Relaxed structures: Fd-3m Si(111) on R-3m RbErO2(0001)

3 cells of Si(111) on 4 of RbErO2(0001), with [11-2] along [1-210]; the film is strained by +3.0% and +3.0% in the plane and −1.2% along its normal. The learned potential PET-MAD placed the film on the substrate, for up to three pairs of terminations. DFT then relaxed up to 6 Å on each side of the interface, with the rest of the substrate held and the rest of the film rigid, and the same atoms of each slab alone.

The interface (Er12H3O24Rb12Si48), relaxed in r2SCAN+rVV10:
99
Lattice="-6.8495 0 0 3.4247 -5.9318 0 0 0 60.48" pbc="T T F"
Rb -1.84 -3.042 6.885
Rb -3.553 -0.076 6.885
O -0.066 -3.99 8.729
O -1.778 -1.024 8.729
O -3.384 -3.927 8.836
O -5.096 -0.961 8.836
Er 1.718 -4.937 9.834
Er 0.005 -1.972 9.834
Er -1.727 -4.949 9.982
Er -3.439 -1.983 9.982
O 0.021 -5.916 11.117
O 1.674 -2.985 11.065
O -1.691 -2.95 11.117
O -0.038 -0.019 11.065
Rb -3.425 -3.955 13.167
Rb 0 -3.955 13.167
Rb -5.137 -0.989 13.167
Rb -1.712 -0.989 13.167
O -1.712 -4.943 15.271
O 1.712 -4.943 15.271
O -3.425 -1.977 15.271
O 0 -1.977 15.271
Er -1.712 -2.966 16.401
Er 1.712 -2.966 16.401
Er -3.425 0 16.401
Er 0 0 16.401
O -3.425 -3.955 17.531
O 0 -3.955 17.531
O -5.137 -0.989 17.531
O -1.712 -0.989 17.531
Rb -1.712 -4.943 19.634
Rb 1.712 -4.943 19.634
Rb -3.425 -1.977 19.634
Rb 0 -1.977 19.634
O -1.732 -2.986 21.705
O -3.445 -0.018 21.705
O -3.389 -5.919 21.757
O -5.102 -2.953 21.759
Er 0.011 -3.956 22.831
Er -1.702 -0.991 22.827
Er -3.429 -3.965 22.961
Er -5.141 -0.999 22.96
O 1.672 -4.977 23.914
O -0.042 -2.008 23.915
O -1.648 -4.916 24.013
O -3.359 -1.95 24.007
Rb 0.129 -5.886 25.969
Rb -1.585 -2.923 25.975
Si 0.191 -3.965 29.311
Si -3.234 -1.986 29.377
Si -6.661 -0.007 29.91
Si -2.053 -3.915 30.139
Si -5.495 -2.047 30.138
Si -2.159 0 30.145
Si -2.099 -3.983 32.536
Si -5.521 -1.988 32.533
Si -2.083 -0.018 32.54
Si -4.377 -3.971 33.278
Si -0.952 -1.998 33.276
Si -4.375 -0.02 33.277
Si -4.376 -3.971 35.641
Si -0.952 -1.994 35.641
Si -4.376 -0.017 35.641
Si 0.192 -3.971 36.384
Si -3.233 -1.994 36.384
Si -6.658 -0.017 36.384
Si 0.19 -3.971 38.74
Si -3.235 -1.994 38.74
Si -6.659 -0.017 38.74
Si -2.091 -3.971 39.483
Si -5.516 -1.994 39.483
Si -2.091 -0.017 39.483
Si -2.093 -3.971 41.838
Si -5.518 -1.994 41.838
Si -2.093 -0.017 41.838
Si -4.375 -3.971 42.581
Si -0.95 -1.994 42.581
Si -4.375 -0.017 42.581
Si -4.376 -3.971 44.937
Si -0.952 -1.994 44.937
Si -4.376 -0.017 44.937
Si 0.192 -3.971 45.68
Si -3.233 -1.994 45.68
Si -6.658 -0.017 45.68
Si 0.186 -3.971 48.032
Si -3.239 -1.994 48.032
Si -6.663 -0.016 48.032
Si -2.097 -3.971 48.775
Si -5.521 -1.994 48.775
Si -2.096 -0.017 48.775
Si -2.102 -3.97 51.128
Si -5.526 -1.993 51.128
Si -2.102 -0.015 51.128
Si -4.384 -3.969 51.841
Si -0.959 -1.992 51.841
Si -4.384 -0.015 51.841
H -4.384 -3.967 53.336
H -0.959 -1.99 53.336
H -4.384 -0.012 53.336

The strained slab of Fd-3m Si(111) alone (H3Si48), relaxed in r2SCAN+rVV10:
51
Lattice="-6.8495 0 0 3.4247 -5.9318 0 0 0 38.4" pbc="T T F"
Si 0.201 -3.987 7.346
Si -6.647 -0.032 7.344
Si -3.224 -2.009 7.354
Si -2.082 -3.988 7.893
Si -5.508 -2.01 7.894
Si -2.081 -0.032 7.893
Si -2.083 -3.989 10.278
Si -5.508 -2.012 10.28
Si -2.083 -0.035 10.278
Si -4.366 -3.99 11.012
Si -0.942 -2.012 11.012
Si -4.366 -0.035 11.012
Si -4.367 -3.99 13.379
Si -0.943 -2.013 13.379
Si -4.367 -0.036 13.379
Si 0.201 -3.99 14.122
Si -3.224 -2.013 14.122
Si -6.649 -0.036 14.122
Si 0.199 -3.99 16.478
Si -3.226 -2.013 16.478
Si -6.651 -0.036 16.478
Si -2.083 -3.99 17.221
Si -5.507 -2.013 17.221
Si -2.083 -0.036 17.221
Si -2.084 -3.99 19.577
Si -5.509 -2.013 19.577
Si -2.084 -0.036 19.577
Si -4.366 -3.99 20.32
Si -0.941 -2.013 20.32
Si -4.366 -0.036 20.32
Si -4.367 -3.99 22.676
Si -0.943 -2.013 22.676
Si -4.367 -0.036 22.676
Si 0.201 -3.99 23.419
Si -3.224 -2.013 23.419
Si -6.649 -0.036 23.419
Si 0.195 -3.99 25.771
Si -3.23 -2.012 25.771
Si -6.655 -0.035 25.771
Si -2.088 -3.99 26.514
Si -5.513 -2.013 26.514
Si -2.088 -0.036 26.514
Si -2.093 -3.989 28.867
Si -5.518 -2.012 28.867
Si -2.093 -0.034 28.867
Si -4.376 -3.988 29.579
Si -0.951 -2.011 29.579
Si -4.375 -0.034 29.579
H -4.375 -3.986 31.075
H -0.95 -2.008 31.075
H -4.375 -0.031 31.075
